Relaxed structures from a DFT study of P substituting for Al at the Σ3 (112)[1-10] symmetric tilt grain boundary in CsCl-type RuAl

They can include metastable forms and reference structures, such as a clean host or a free molecule. Learned potentials proposed many of the starting structures, and made any amorphous part.

A periodic cell (Al87PRu88), relaxed in r2SCAN with the first 24 atoms held:
176
Lattice="8.4373 5.1668 0 -8.4373 5.1668 0 0 0 27.0687" pbc="T T T"
Al 1.055 0.953 0
Ru -3.164 3.517 0
Ru 1.055 3.517 0
Ru 5.273 3.517 0
Al -3.164 6.119 0
Al 1.055 6.119 0
Al 5.273 6.119 0
Ru 1.055 8.684 0
Ru -5.273 5.135 1.256
Ru -1.054 5.135 1.256
Ru 3.164 5.135 1.256
Ru 7.382 5.135 1.256
Al -1.054 2.572 1.362
Al 3.164 2.572 1.362
Al -1.055 7.739 1.362
Al 3.164 7.739 1.362
Al -1.054 2.572 25.707
Al 3.164 2.572 25.707
Al -1.055 7.739 25.707
Al 3.164 7.739 25.707
Ru -5.273 5.135 25.813
Ru -1.054 5.135 25.813
Ru 3.164 5.135 25.813
Ru 7.382 5.135 25.813
Ru 1.053 1.682 2.457
Al -3.165 4.272 2.521
Al 1.053 4.271 2.52
Al 5.273 4.271 2.519
Ru -3.166 6.849 2.457
Ru 1.053 6.849 2.457
Ru 5.272 6.849 2.457
Al 1.052 9.438 2.518
Al -1.057 0.88 3.748
Ru -5.276 3.459 3.737
Ru -1.056 3.459 3.743
Ru 3.164 3.458 3.737
Al -5.274 6.047 3.749
Al -1.057 6.046 3.744
Al 3.162 6.048 3.749
Ru -1.056 8.624 3.74
Al -3.168 2.577 4.92
Al 1.056 2.577 4.92
Ru -7.384 5.168 4.932
Ru -3.163 5.171 4.937
Ru 1.051 5.171 4.937
Ru 5.272 5.168 4.932
Al -3.164 7.745 4.925
Al 1.053 7.745 4.925
Ru -1.056 1.751 6.17
Al -5.271 4.336 6.169
Al -1.055 4.337 6.189
Al 3.16 4.336 6.169
Ru -5.272 6.916 6.174
Ru -1.056 6.905 6.169
Ru 3.16 6.916 6.174
Al -1.056 9.498 6.173
Al 1.049 0.865 7.364
Ru -3.161 3.449 7.361
Ru 1.051 3.449 7.361
Ru 5.263 3.446 7.372
Al -3.158 6.031 7.383
Al 1.048 6.032 7.382
Al 5.277 6.032 7.365
Ru 1.064 8.614 7.372
Al -1.055 7.827 8.546
Al -1.055 2.626 8.615
Al 3.177 2.611 8.62
Ru -5.28 5.2 8.603
Ru 3.169 5.2 8.603
Ru 7.382 5.198 8.615
Al 3.151 7.778 8.62
Ru -1.055 5.219 8.696
Ru 1.052 1.732 9.803
Al -3.221 4.274 9.752
Al 1.113 4.274 9.752
Al 5.282 4.307 9.797
Ru -3.085 6.882 9.846
Ru 0.975 6.882 9.846
Ru 5.276 6.899 9.804
Al 1.046 9.474 9.797
Al -1.055 0.916 11.013
Al -5.252 6.082 11.012
P -1.054 6.105 10.989
Al 3.143 6.082 11.011
Ru -5.272 3.504 11.072
Ru 3.163 3.504 11.073
Ru -1.054 3.6 11.065
Ru -1.054 8.569 11.079
Al -3.155 2.646 12.173
Al 1.046 2.646 12.172
Ru -3.049 5.271 12.193
Ru 0.938 5.271 12.192
Al -3.216 7.851 12.223
Al 1.107 7.851 12.221
Ru -7.385 5.242 12.265
Ru 5.273 5.242 12.266
Ru -1.057 1.656 13.514
Al -5.228 4.247 13.512
Al 3.114 4.247 13.513
Ru -5.269 6.831 13.516
Ru -1.056 6.807 13.458
Ru 3.155 6.831 13.516
Al -1.058 9.389 13.514
Al -1.056 4.186 13.598
Ru -7.377 5.167 14.789
Ru -3.158 5.181 14.773
Ru 1.043 5.182 14.774
Ru 5.262 5.167 14.79
Al -3.166 2.57 14.891
Al 1.057 2.57 14.891
Al -3.165 7.731 14.905
Al 1.057 7.732 14.905
Al -1.056 0.876 16.03
Ru -5.275 3.477 15.979
Ru -1.054 3.459 16.007
Ru 3.168 3.477 15.979
Al -1.056 6.046 16.019
Al -5.268 6.053 16.035
Al 3.156 6.053 16.035
Ru -1.054 8.633 15.97
Ru 1.055 1.695 17.263
Al -3.166 4.278 17.261
Al 1.06 4.278 17.261
Al 5.276 4.272 17.276
Ru -3.16 6.862 17.268
Ru 1.048 6.861 17.268
Ru 5.271 6.862 17.264
Al 1.055 9.439 17.275
Al 3.164 2.584 18.444
Al -1.056 7.751 18.447
Al 3.161 7.751 18.444
Al -1.056 2.579 18.456
Ru -5.272 5.16 18.457
Ru -1.054 5.16 18.454
Ru 3.164 5.16 18.457
Ru 7.383 5.158 18.454
Al 1.055 0.833 19.699
Ru -3.167 3.418 19.692
Ru 1.055 3.418 19.692
Ru 5.271 3.417 19.698
Al -3.163 5.999 19.7
Al 1.054 5.999 19.7
Al 5.274 6 19.699
Ru 1.053 8.584 19.698
Ru -1.055 1.726 20.897
Al -5.275 4.312 20.893
Al -1.057 4.311 20.891
Al 3.162 4.312 20.893
Ru -5.273 6.894 20.894
Ru -1.055 6.894 20.895
Ru 3.164 6.894 20.894
Al -1.057 9.479 20.892
Al -3.165 2.561 22.142
Al 1.054 2.561 22.142
Ru -7.385 5.151 22.134
Ru -3.166 5.151 22.134
Ru 1.052 5.151 22.134
Ru 5.271 5.151 22.134
Al -3.165 7.727 22.145
Al 1.054 7.727 22.145
Al -1.058 0.868 23.322
Ru -5.274 3.446 23.328
Ru -1.055 3.445 23.327
Ru 3.163 3.445 23.328
Al -5.276 6.035 23.32
Al -1.058 6.035 23.321
Al 3.161 6.035 23.32
Ru -1.056 8.612 23.328
Al -3.164 4.262 24.55
Al 1.054 4.262 24.55
Al 5.272 4.262 24.55
Al 1.054 9.429 24.55
Ru 1.053 1.673 24.612
Ru -3.166 6.84 24.612
Ru 1.053 6.84 24.612
Ru 5.271 6.841 24.612

A periodic cell (Al87PRu88), relaxed in r2SCAN with the first 24 atoms held:
176
Lattice="8.4373 5.1668 0 -8.4373 5.1668 0 0 0 27.0687" pbc="T T T"
Al 1.055 0.953 0
Ru -3.164 3.517 0
Ru 1.055 3.517 0
Ru 5.273 3.517 0
Al -3.164 6.119 0
Al 1.055 6.119 0
Al 5.273 6.119 0
Ru 1.055 8.684 0
Ru -5.273 5.135 1.256
Ru -1.054 5.135 1.256
Ru 3.164 5.135 1.256
Ru 7.382 5.135 1.256
Al -1.054 2.572 1.362
Al 3.164 2.572 1.362
Al -1.055 7.739 1.362
Al 3.164 7.739 1.362
Al -1.054 2.572 25.707
Al 3.164 2.572 25.707
Al -1.055 7.739 25.707
Al 3.164 7.739 25.707
Ru -5.273 5.135 25.813
Ru -1.054 5.135 25.813
Ru 3.164 5.135 25.813
Ru 7.382 5.135 25.813
Ru 1.053 1.675 2.457
Al -3.165 4.262 2.518
Al 1.053 4.263 2.518
Al 5.272 4.264 2.519
Ru -3.166 6.841 2.455
Ru 1.053 6.842 2.457
Ru 5.272 6.842 2.458
Al 1.054 9.43 2.517
Al -1.057 0.87 3.748
Ru -5.274 3.446 3.74
Ru -1.056 3.446 3.74
Ru 3.162 3.447 3.739
Al -5.275 6.036 3.748
Al -1.056 6.036 3.747
Al 3.163 6.036 3.748
Ru -1.055 8.614 3.739
Al -3.165 2.561 4.928
Al 1.054 2.562 4.925
Ru -7.383 5.153 4.931
Ru -3.164 5.151 4.934
Ru 1.054 5.153 4.931
Ru 5.273 5.153 4.934
Al -3.165 7.726 4.914
Al 1.054 7.729 4.924
Ru -1.054 1.726 6.174
Al -5.274 4.31 6.17
Al -1.054 4.31 6.171
Al 3.162 4.313 6.173
Ru -5.272 6.895 6.172
Ru -1.057 6.895 6.172
Ru 3.162 6.892 6.173
Al -1.053 9.48 6.173
Al 1.06 0.836 7.365
Ru -3.163 3.42 7.376
Ru 1.057 3.42 7.373
Ru 5.274 3.41 7.356
Al -3.164 6 7.369
Al 1.05 6.003 7.365
Al 5.273 6.003 7.372
Ru 1.053 8.586 7.373
Al -1.059 2.586 8.619
Al 3.168 2.585 8.623
Ru -5.268 5.162 8.599
Ru -1.06 5.162 8.599
Ru 3.153 5.16 8.61
Ru 7.394 5.161 8.61
Al -1.057 7.752 8.623
Al 3.17 7.752 8.619
Al 5.274 4.32 9.711
Ru 1.051 1.706 9.799
Al -3.163 4.29 9.804
Al 1.067 4.274 9.801
Ru 1.06 6.873 9.799
Ru 5.274 6.871 9.818
Al 1.045 9.44 9.801
Ru -3.163 6.9 9.857
Al -1.061 0.868 11.035
Al -5.322 6.007 10.991
Al -1.003 6.007 10.991
Al 3.173 6.034 11.035
Ru 3.257 3.436 11.133
Ru -5.268 3.463 11.085
Ru -1.058 3.464 11.085
Ru -1.145 8.603 11.132
P -3.162 7.696 12.091
Al -3.163 2.562 12.194
Al 1.065 2.58 12.169
Ru -3.164 5.288 12.24
Al 1.045 7.747 12.169
Ru 5.274 5.051 12.274
Ru -7.39 5.177 12.266
Ru 1.062 5.177 12.266
Ru -1.061 1.68 13.537
Al -5.245 4.257 13.523
Al -1.085 4.257 13.523
Ru 3.167 6.847 13.538
Ru -5.213 6.862 13.493
Ru -1.117 6.863 13.493
Al 3.106 4.277 13.584
Al -0.998 9.444 13.584
Ru -7.348 5.231 14.806
Ru -3.166 5.227 14.812
Ru 1.017 5.231 14.806
Ru 5.272 5.236 14.785
Al -3.163 2.628 14.902
Al 1.063 2.618 14.884
Al -3.163 7.814 14.861
Al 1.047 7.785 14.885
Al -1.044 0.917 16.05
Ru -5.277 3.508 15.986
Ru -1.048 3.508 15.985
Ru 3.168 3.504 15.989
Al -5.265 6.093 16.038
Al -1.065 6.093 16.037
Al 3.152 6.083 16.05
Ru -1.057 8.67 15.989
Ru 1.058 1.737 17.27
Al -3.162 4.311 17.276
Al 1.061 4.314 17.275
Al 5.275 4.317 17.267
Ru -3.165 6.908 17.263
Ru 1.05 6.904 17.271
Ru 5.273 6.899 17.268
Al 1.052 9.481 17.275
Al -1.056 2.615 18.451
Al 3.165 2.614 18.455
Ru -5.272 5.191 18.46
Ru -1.054 5.191 18.46
Ru 3.165 5.19 18.463
Ru 7.383 5.191 18.463
Al -1.058 7.782 18.455
Al 3.163 7.781 18.451
Al 1.056 0.86 19.702
Ru -3.165 3.445 19.698
Ru 1.053 3.445 19.699
Ru 5.272 3.447 19.698
Al -3.163 6.029 19.698
Al 1.055 6.027 19.703
Al 5.274 6.028 19.703
Ru 1.054 8.612 19.699
Ru -1.055 1.748 20.898
Al -5.275 4.333 20.895
Al -1.057 4.333 20.895
Al 3.162 4.332 20.898
Ru -5.273 6.914 20.898
Ru -1.055 6.914 20.898
Ru 3.164 6.915 20.898
Al -1.056 9.499 20.897
Al -3.164 2.577 22.146
Al 1.055 2.577 22.146
Ru -7.384 5.167 22.136
Ru -3.166 5.168 22.135
Ru 1.052 5.168 22.137
Ru 5.271 5.167 22.136
Al -3.164 7.744 22.145
Al 1.054 7.743 22.146
Al -1.057 0.88 23.322
Ru -5.274 3.457 23.33
Ru -1.055 3.457 23.33
Ru 3.164 3.457 23.331
Al -5.276 6.046 23.322
Al -1.058 6.046 23.322
Al 3.161 6.046 23.322
Ru -1.055 8.623 23.33
Ru 1.053 1.68 24.613
Al -3.164 4.27 24.55
Al 1.054 4.269 24.551
Al 5.273 4.269 24.551
Ru -3.166 6.847 24.613
Ru 1.053 6.847 24.613
Ru 5.272 6.847 24.613
Al 1.054 9.436 24.551

A periodic cell (Al87PRu88), relaxed in r2SCAN with the first 24 atoms held:
176
Lattice="8.4373 5.1668 0 -8.4373 5.1668 0 0 0 27.0687" pbc="T T T"
Al 1.055 0.953 0
Ru -3.164 3.517 0
Ru 1.055 3.517 0
Ru 5.273 3.517 0
Al -3.164 6.119 0
Al 1.055 6.119 0
Al 5.273 6.119 0
Ru 1.055 8.684 0
Ru -5.273 5.135 1.256
Ru -1.054 5.135 1.256
Ru 3.164 5.135 1.256
Ru 7.382 5.135 1.256
Al -1.054 2.572 1.362
Al 3.164 2.572 1.362
Al -1.055 7.739 1.362
Al 3.164 7.739 1.362
Al -1.054 2.572 25.707
Al 3.164 2.572 25.707
Al -1.055 7.739 25.707
Al 3.164 7.739 25.707
Ru -5.273 5.135 25.813
Ru -1.054 5.135 25.813
Ru 3.164 5.135 25.813
Ru 7.382 5.135 25.813
Ru 1.053 1.678 2.457
Al -3.165 4.266 2.517
Al 1.054 4.267 2.517
Al 5.272 4.266 2.518
Ru -3.165 6.845 2.458
Ru 1.053 6.845 2.458
Ru 5.272 6.845 2.457
Al 1.053 9.433 2.518
Al -1.057 0.875 3.747
Ru -5.275 3.452 3.74
Ru -1.056 3.453 3.74
Ru 3.162 3.452 3.74
Al -5.276 6.041 3.746
Al -1.057 6.042 3.749
Al 3.162 6.041 3.746
Ru -1.056 8.618 3.74
Al -3.164 2.569 4.921
Al 1.052 2.569 4.922
Ru -7.384 5.16 4.932
Ru -3.165 5.16 4.932
Ru 1.054 5.16 4.933
Ru 5.273 5.16 4.932
Al -3.166 7.736 4.925
Al 1.053 7.736 4.925
Ru -1.056 1.737 6.171
Al -5.276 4.321 6.173
Al -1.055 4.323 6.175
Al 3.166 4.321 6.173
Ru -5.276 6.903 6.17
Ru -1.056 6.905 6.176
Ru 3.164 6.903 6.17
Al -1.055 9.489 6.173
Al 1.053 0.845 7.365
Ru -3.164 3.431 7.365
Ru 1.055 3.431 7.365
Ru 5.277 3.43 7.373
Al -3.165 6.013 7.366
Al 1.054 6.014 7.367
Al 5.274 6.011 7.365
Ru 1.052 8.597 7.373
Al -1.055 2.602 8.613
Al 3.168 2.601 8.613
Ru -5.273 5.176 8.605
Ru -1.055 5.183 8.613
Ru 3.163 5.176 8.605
Ru 7.382 5.166 8.608
Al -1.054 7.771 8.636
Al 3.16 7.768 8.613
Ru 1.06 1.716 9.793
Al -3.159 4.294 9.786
Al 1.05 4.294 9.786
Al 5.277 4.288 9.798
Ru -3.161 6.884 9.803
Ru 1.052 6.884 9.803
Ru 5.268 6.882 9.793
Al 1.053 9.455 9.798
Al -1.054 0.947 10.97
Al -5.286 6.061 11.023
Al -1.053 6.081 11.041
Al 3.178 6.062 11.022
Ru -5.258 3.493 11.076
Ru -1.054 3.502 11.091
Ru 3.15 3.493 11.076
Ru -1.053 8.688 11.205
Al -3.154 2.578 12.175
Al 1.044 2.578 12.175
Al -3.225 7.724 12.169
Al 1.116 7.724 12.169
Ru -7.436 5.172 12.266
Ru -3.166 5.186 12.278
Ru 1.057 5.185 12.279
Ru 5.325 5.172 12.266
Ru -1.056 1.592 13.534
Al -5.31 4.237 13.533
Al 3.199 4.237 13.533
Al -1.056 4.271 13.533
Ru -5.308 6.825 13.534
Ru 3.195 6.825 13.534
Ru -1.057 6.993 13.534
P -1.06 9.509 13.532
Ru -7.436 5.176 14.8
Ru -3.168 5.19 14.788
Ru 1.055 5.189 14.787
Ru 5.322 5.177 14.802
Al -3.154 2.582 14.891
Al 1.045 2.582 14.891
Al -3.225 7.729 14.897
Al 1.116 7.728 14.897
Ru -1.054 8.692 15.859
Ru -5.258 3.496 15.99
Ru -1.054 3.505 15.975
Ru 3.15 3.496 15.99
Al -5.288 6.065 16.045
Al -1.055 6.085 16.027
Al 3.177 6.065 16.046
Al -1.056 0.95 16.098
Ru 1.059 1.719 17.274
Al -3.158 4.297 17.281
Al 1.051 4.298 17.281
Al 5.278 4.292 17.269
Ru -3.162 6.888 17.263
Ru 1.051 6.888 17.263
Ru 5.267 6.886 17.274
Al 1.054 9.459 17.269
Al -1.056 7.774 18.431
Al -1.056 2.605 18.455
Al 3.167 2.604 18.454
Ru -5.272 5.179 18.462
Ru -1.054 5.186 18.454
Ru 3.163 5.179 18.462
Ru 7.383 5.169 18.459
Al 3.159 7.771 18.454
Al 1.054 0.846 19.702
Ru -3.166 3.433 19.702
Ru 1.054 3.433 19.701
Ru 5.275 3.432 19.694
Al -3.164 6.015 19.701
Al 1.055 6.015 19.701
Al 5.274 6.013 19.702
Ru 1.05 8.599 19.694
Ru -1.055 1.739 20.897
Al -5.277 4.323 20.895
Al -1.057 4.325 20.893
Al 3.164 4.322 20.895
Ru -5.275 6.905 20.898
Ru -1.055 6.907 20.892
Ru 3.165 6.905 20.898
Al -1.056 9.491 20.896
Al -3.163 2.569 22.147
Al 1.053 2.569 22.146
Ru -7.385 5.16 22.137
Ru -3.166 5.161 22.136
Ru 1.053 5.161 22.135
Ru 5.271 5.16 22.136
Al -3.165 7.737 22.143
Al 1.055 7.737 22.143
Al -1.058 0.875 23.321
Ru -5.274 3.452 23.33
Ru -1.056 3.453 23.329
Ru 3.163 3.452 23.329
Al -5.277 6.041 23.322
Al -1.058 6.042 23.319
Al 3.161 6.041 23.322
Ru -1.056 8.618 23.329
Ru 1.052 1.677 24.613
Al -3.165 4.266 24.551
Al 1.054 4.266 24.551
Al 5.272 4.266 24.55
Ru -3.165 6.844 24.613
Ru 1.052 6.844 24.612
Ru 5.272 6.844 24.613
Al 1.054 9.433 24.55

A slab (Al87PRu88, net moment 5.6 μB), relaxed in r2SCAN with the first 24 atoms held:
176
Lattice="8.4373 5.1668 0 -8.4373 5.1668 0 0 0 38.54" pbc="T T F"
Al -1.054 2.571 17.3
Al 3.165 2.571 17.3
Al -1.054 7.738 17.3
Al 3.165 7.738 17.3
Ru -5.272 5.135 17.399
Ru -1.054 5.135 17.399
Ru 3.165 5.136 17.399
Ru 7.383 5.135 17.399
Al 1.055 0.956 18.665
Ru -3.163 3.521 18.657
Ru 1.055 3.522 18.657
Ru 5.274 3.521 18.657
Al -3.163 6.123 18.665
Al 1.055 6.123 18.665
Al 5.274 6.123 18.665
Ru 1.055 8.688 18.657
Ru -5.272 5.139 19.915
Ru -1.054 5.139 19.915
Ru 3.165 5.139 19.915
Ru 7.383 5.139 19.915
Al -1.054 2.576 20.02
Al 3.165 2.576 20.02
Al -1.054 7.743 20.02
Al 3.165 7.743 20.02
Al 1.045 2.503 6.523
Ru -7.356 5.099 6.51
Ru -3.161 5.078 6.5
Ru 1.034 5.099 6.508
Ru 5.275 5.391 6.487
Al 1.064 7.669 6.522
Al -3.163 7.769 6.522
P -3.163 2.637 6.699
Ru -5.226 3.457 7.549
Ru -1.101 3.456 7.549
Ru 3.154 3.509 7.541
Ru -1.044 8.676 7.541
Al -5.244 6.059 7.629
Al -1.078 6.058 7.629
Al -1.015 0.876 7.679
Al 3.128 6.044 7.679
Al 5.275 4.34 8.817
Ru 5.274 6.939 8.85
Ru 1.07 1.717 8.872
Al 1.056 4.295 8.879
Al -3.163 4.358 8.911
Ru -3.162 6.913 8.864
Ru 1.042 6.884 8.873
Al 1.056 9.461 8.88
Al -1.045 2.601 10.034
Al 3.168 2.608 10.017
Al -1.055 7.775 10.017
Al 3.158 7.768 10.034
Ru -5.277 5.177 10.065
Ru -1.049 5.176 10.065
Ru 3.178 5.177 10.074
Ru 7.371 5.177 10.074
Al 1.05 0.852 11.296
Ru -3.163 3.438 11.286
Ru 1.058 3.435 11.284
Ru 5.274 3.445 11.259
Al -3.163 6.026 11.295
Al 1.062 6.018 11.296
Al 5.275 6.025 11.31
Ru 1.052 8.602 11.284
Ru -1.053 1.73 12.482
Al -5.274 4.314 12.496
Al -1.053 4.314 12.496
Al 3.168 4.311 12.499
Ru -5.274 6.895 12.474
Ru -1.052 6.895 12.473
Ru 3.164 6.897 12.482
Al -1.058 9.478 12.499
Al -3.163 2.57 13.735
Al 1.057 2.569 13.734
Ru -7.383 5.158 13.727
Ru -3.164 5.162 13.728
Ru 1.055 5.158 13.728
Ru 5.273 5.158 13.732
Al -3.163 7.738 13.719
Al 1.054 7.735 13.734
Al -1.055 0.874 14.91
Ru 3.166 3.448 14.921
Ru -5.273 3.45 14.922
Ru -1.054 3.451 14.922
Al -5.275 6.042 14.907
Al -1.056 6.042 14.907
Al 3.162 6.041 14.91
Ru -1.056 8.615 14.921
Al -3.164 4.267 16.141
Al 1.055 4.267 16.14
Al 5.273 4.266 16.142
Al 1.054 9.434 16.14
Ru 1.054 1.68 16.206
Ru -3.165 6.848 16.202
Ru 1.054 6.847 16.206
Ru 5.272 6.847 16.205
Ru 1.054 1.69 21.119
Ru -3.165 6.856 21.119
Ru 1.054 6.856 21.119
Ru 5.273 6.856 21.119
Al -3.164 4.277 21.177
Al 1.054 4.277 21.177
Al 5.273 4.277 21.177
Al 1.055 9.444 21.177
Al -1.056 0.877 22.4
Ru -5.273 3.458 22.395
Ru -1.055 3.458 22.395
Ru 3.164 3.458 22.395
Al -5.275 6.044 22.4
Al -1.056 6.044 22.4
Al 3.162 6.044 22.4
Ru -1.055 8.624 22.395
Al -3.164 2.584 23.592
Al 1.055 2.584 23.592
Ru -7.383 5.172 23.595
Ru -3.164 5.172 23.595
Ru 1.055 5.172 23.595
Ru 5.273 5.172 23.595
Al -3.164 7.751 23.592
Al 1.055 7.751 23.592
Ru -1.054 1.735 24.824
Al -5.273 4.319 24.824
Al -1.054 4.318 24.824
Al 3.164 4.319 24.824
Ru -5.272 6.902 24.824
Ru -1.054 6.902 24.824
Ru 3.165 6.902 24.824
Al -1.054 9.485 24.824
Al 1.056 0.861 26.032
Ru -3.163 3.444 26.049
Ru 1.056 3.444 26.049
Ru 5.274 3.444 26.049
Al -3.163 6.028 26.032
Al 1.056 6.028 26.032
Al 5.274 6.028 26.032
Ru 1.056 8.611 26.049
Al -1.053 2.589 27.25
Al 3.165 2.589 27.25
Ru -5.272 5.167 27.255
Ru -1.053 5.167 27.254
Ru 3.165 5.167 27.255
Ru 7.384 5.167 27.255
Al -1.053 7.756 27.251
Al 3.165 7.756 27.25
Ru 1.056 1.743 28.466
Al -3.162 4.339 28.51
Al 1.056 4.339 28.51
Al 5.275 4.339 28.51
Ru -3.163 6.91 28.466
Ru 1.056 6.909 28.466
Ru 5.274 6.909 28.466
Al 1.057 9.505 28.51
Al -1.054 0.859 29.638
Al -5.272 6.027 29.638
Al -1.054 6.026 29.638
Al 3.165 6.027 29.639
Ru -5.272 3.455 29.677
Ru -1.053 3.453 29.677
Ru 3.165 3.454 29.677
Ru -1.053 8.62 29.677
Al -3.163 2.676 30.885
Al 1.057 2.675 30.885
Al -3.163 7.842 30.885
Al 1.057 7.842 30.885
Ru -7.383 5.277 31.016
Ru -3.164 5.277 31.016
Ru 1.054 5.277 31.016
Ru 5.273 5.277 31.017
Ru -1.053 1.643 32.009
Al -5.274 4.206 32.041
Al -1.056 4.205 32.042
Al 3.163 4.207 32.041
Ru -5.272 6.811 32.01
Ru -1.053 6.81 32.009
Ru 3.166 6.811 32.01
Al -1.056 9.372 32.042

A slab (Al87PRu88, net moment 6.9 μB), relaxed in r2SCAN with the first 24 atoms held:
176
Lattice="8.4373 5.1668 0 -8.4373 5.1668 0 0 0 38.54" pbc="T T F"
Al -1.054 2.571 17.3
Al 3.165 2.571 17.3
Al -1.054 7.738 17.3
Al 3.165 7.738 17.3
Ru -5.272 5.135 17.399
Ru -1.054 5.135 17.399
Ru 3.165 5.136 17.399
Ru 7.383 5.135 17.399
Al 1.055 0.956 18.665
Ru -3.163 3.521 18.657
Ru 1.055 3.522 18.657
Ru 5.274 3.521 18.657
Al -3.163 6.123 18.665
Al 1.055 6.123 18.665
Al 5.274 6.123 18.665
Ru 1.055 8.688 18.657
Ru -5.272 5.139 19.915
Ru -1.054 5.139 19.915
Ru 3.165 5.139 19.915
Ru 7.383 5.139 19.915
Al -1.054 2.576 20.02
Al 3.165 2.576 20.02
Al -1.054 7.743 20.02
Al 3.165 7.743 20.02
Al -3.165 2.477 6.499
Al 1.054 2.477 6.499
Ru -7.38 5.082 6.529
Ru -3.161 5.082 6.529
Ru 1.057 5.082 6.529
Ru 5.276 5.082 6.529
Al -3.165 7.644 6.499
Al 1.054 7.644 6.499
Ru -5.274 3.548 7.521
Ru -1.055 3.548 7.521
Ru 3.163 3.548 7.521
Ru -1.055 8.715 7.521
Al -1.052 0.948 7.648
Al -5.271 6.115 7.648
Al -1.052 6.115 7.648
Al 3.166 6.115 7.648
Ru 1.056 1.722 8.864
Al -3.163 4.295 8.901
Al 1.056 4.295 8.901
Al 5.274 4.295 8.901
Ru -3.162 6.889 8.864
Ru 1.056 6.888 8.864
Ru 5.275 6.889 8.864
Al 1.055 9.461 8.901
Al -1.053 2.615 10.022
Al 3.166 2.615 10.022
Al -1.053 7.782 10.022
Al 3.166 7.782 10.022
Ru -5.272 5.185 10.065
Ru -1.054 5.185 10.065
Ru 3.165 5.185 10.065
Ru 7.383 5.185 10.065
Al 1.056 0.852 11.297
Ru -3.163 3.433 11.286
Ru 1.055 3.433 11.286
Ru 5.274 3.433 11.286
Al -3.163 6.019 11.297
Al 1.056 6.019 11.297
Al 5.275 6.019 11.297
Ru 1.055 8.599 11.286
Ru -1.054 1.729 12.478
Al -5.273 4.315 12.492
Al -1.054 4.315 12.492
Al 3.164 4.315 12.492
Ru -5.272 6.896 12.478
Ru -1.053 6.896 12.478
Ru 3.165 6.896 12.478
Al -1.054 9.482 12.492
Al -3.163 2.566 13.734
Al 1.056 2.566 13.734
Ru -7.383 5.157 13.729
Ru -3.164 5.157 13.728
Ru 1.054 5.157 13.729
Ru 5.273 5.157 13.729
Al -3.163 7.733 13.734
Al 1.056 7.733 13.734
Al -1.056 0.875 14.908
Ru -5.273 3.45 14.921
Ru -1.054 3.45 14.921
Ru 3.165 3.45 14.921
Al -5.275 6.041 14.909
Al -1.056 6.041 14.909
Al 3.162 6.041 14.908
Ru -1.054 8.617 14.921
Al -3.164 4.267 16.141
Al 1.054 4.267 16.141
Al 5.273 4.267 16.141
Al 1.055 9.434 16.141
Ru 1.054 1.68 16.205
Ru -3.165 6.847 16.205
Ru 1.054 6.847 16.205
Ru 5.272 6.847 16.205
Ru 1.054 1.689 21.12
Ru -3.165 6.855 21.116
Ru 1.054 6.855 21.118
Ru 5.273 6.856 21.119
Al -3.164 4.275 21.176
Al 1.054 4.275 21.175
Al 5.272 4.276 21.177
Al 1.055 9.443 21.176
Al -1.056 0.878 22.404
Ru -5.274 3.458 22.397
Ru -1.054 3.457 22.398
Ru 3.163 3.458 22.396
Al -5.274 6.045 22.402
Al -1.056 6.045 22.402
Al 3.162 6.045 22.4
Ru -1.054 8.624 22.39
Al -3.164 2.58 23.592
Al 1.056 2.582 23.596
Ru -7.381 5.171 23.594
Ru -3.163 5.168 23.592
Ru 1.055 5.169 23.591
Ru 5.27 5.172 23.593
Al -3.16 7.746 23.582
Al 1.052 7.748 23.59
Ru -1.052 1.736 24.829
Al -5.271 4.321 24.828
Al -1.053 4.321 24.832
Al 3.161 4.323 24.832
Ru -5.267 6.906 24.825
Ru -1.055 6.9 24.826
Ru 3.16 6.904 24.824
Al -1.055 9.48 24.81
Al 1.072 0.869 26.03
Ru -3.16 3.438 26.048
Ru 5.274 3.43 26.035
Al -3.158 6.019 26.028
Al 1.045 6.029 26.03
Al 5.265 6.025 26.029
Ru 1.054 8.611 26.046
Ru 1.054 3.447 26.055
Ru 7.396 5.175 27.221
Al -1.056 2.598 27.271
Al 3.171 2.599 27.258
Ru -5.264 5.182 27.253
Ru -1.06 5.164 27.276
Ru 3.148 5.184 27.264
Al -1.057 7.754 27.252
Al 3.169 7.767 27.252
Al 5.284 4.365 28.415
Ru 1.054 1.755 28.474
Al -3.161 4.3 28.492
Al 1.057 4.322 28.523
Ru -3.158 6.911 28.541
Ru 1.056 6.909 28.471
Ru 5.275 6.901 28.476
Al 1.042 9.499 28.494
Al -1.059 0.791 29.602
Al -5.316 6.018 29.64
Ru -5.308 3.457 29.667
Ru 3.246 3.472 29.676
Al -1.001 5.998 29.658
Al 3.176 6.043 29.693
Ru -1.107 8.608 29.67
Ru -1.047 3.373 29.798
P -3.164 7.784 30.731
Al -3.282 2.599 30.894
Al 1.231 2.64 30.933
Ru -3.168 5.23 30.89
Al 0.976 7.807 30.925
Ru 5.296 5.082 30.972
Ru 1.051 5.239 30.973
Ru -7.372 5.258 30.958
Ru -1.046 1.868 31.909
Al -5.273 4.365 31.996
Ru -4.983 6.99 31.984
Ru -1.333 7.048 31.983
Al -0.973 9.586 32.039
Al 3.128 4.38 32.058
Al -1.069 4.5 32.071
Ru 3.104 6.92 32.064
